Relaxed crystal structures

Li2CoMn3O8 (R-3m), relaxed in r2SCAN+U:
{"group": "R-3m", "cell": {"a": 5.731, "c": 14.649}, "sites": [["Li", "6c", 0, 0, 0.3827], ["Co", "3a", 0, 0, 0], ["Mn", "9d", 0.5, 0, 0.5], ["O", "6c", 0, 0, 0.2363], ["O", "18h", 0.1526, 0.8474, 0.096]]}

LiCoCr4O8 (F-43m), relaxed in r2SCAN+U:
{"group": "F-43m", "cell": {"a": 8.275}, "sites": [["Li", "4a", 0, 0, 0], ["Co", "4c", 0.25, 0.25, 0.25], ["Cr", "16e", 0.6269, 0.6269, 0.6269], ["O", "16e", 0.3871, 0.3871, 0.3871], ["O", "16e", 0.8627, 0.8627, 0.8627]]}

CoFeAlO4 (Imma), relaxed in r2SCAN+U:
{"group": "Imma", "cell": {"a": 5.895, "b": 5.795, "c": 8.319}, "sites": [["Al", "4a", 0, 0, 0], ["Fe", "4d", 0.25, 0.25, 0.75], ["Co", "4e", 0, 0.25, 0.3755], ["O", "8h", 0, 0.9847, 0.2297], ["O", "8i", 0.2172, 0.25, 0.9931]]}

MgCoFe4O8 (F-43m), relaxed in r2SCAN+U:
{"group": "F-43m", "cell": {"a": 8.463}, "sites": [["Mg", "4a", 0, 0, 0], ["Co", "4c", 0.25, 0.25, 0.25], ["Fe", "16e", 0.6253, 0.6253, 0.6253], ["O", "16e", 0.3848, 0.3848, 0.3848], ["O", "16e", 0.8652, 0.8652, 0.8652]]}

CoMnFe4O8 (F-43m), relaxed in r2SCAN+U:
{"group": "F-43m", "cell": {"a": 8.492}, "sites": [["Mn", "4a", 0, 0, 0], ["Co", "4c", 0.25, 0.25, 0.25], ["Fe", "16e", 0.6251, 0.6251, 0.6251], ["O", "16e", 0.3848, 0.3848, 0.3848], ["O", "16e", 0.8638, 0.8638, 0.8638]]}

MgCoFe4O8 (R3m), relaxed in r2SCAN+U:
{"group": "R3m", "cell": {"a": 5.946, "c": 14.594}, "sites": [["Mg", "3a", 0, 0, 0], ["Co", "3a", 0, 0, 0.3771], ["Fe", "3a", 0, 0, 0.6217], ["Fe", "9b", 0.5024, 0.4976, 0.4985], ["O", "3a", 0, 0, 0.2417], ["O", "3a", 0, 0, 0.7537], ["O", "9b", 0.1545, 0.8455, 0.0888], ["O", "9b", 0.8412, 0.1588, 0.9117]]}

MgCoFe4O8 (C2/m), relaxed in r2SCAN+U:
{"group": "C2/m", "cell": {"a": 10.306, "b": 5.939, "c": 5.913, "beta": 125.39}, "sites": [["Co", "2a", 0, 0, 0], ["Mg", "2c", 0, 0, 0.5], ["Fe", "4f", 0.25, 0.25, 0.5], ["Fe", "4i", 0.3805, 0, 0.1299], ["O", "4i", 0.2519, 0, 0.2654], ["O", "4i", 0.247, 0, 0.7323], ["O", "8j", 0.9887, 0.2418, 0.7389]]}
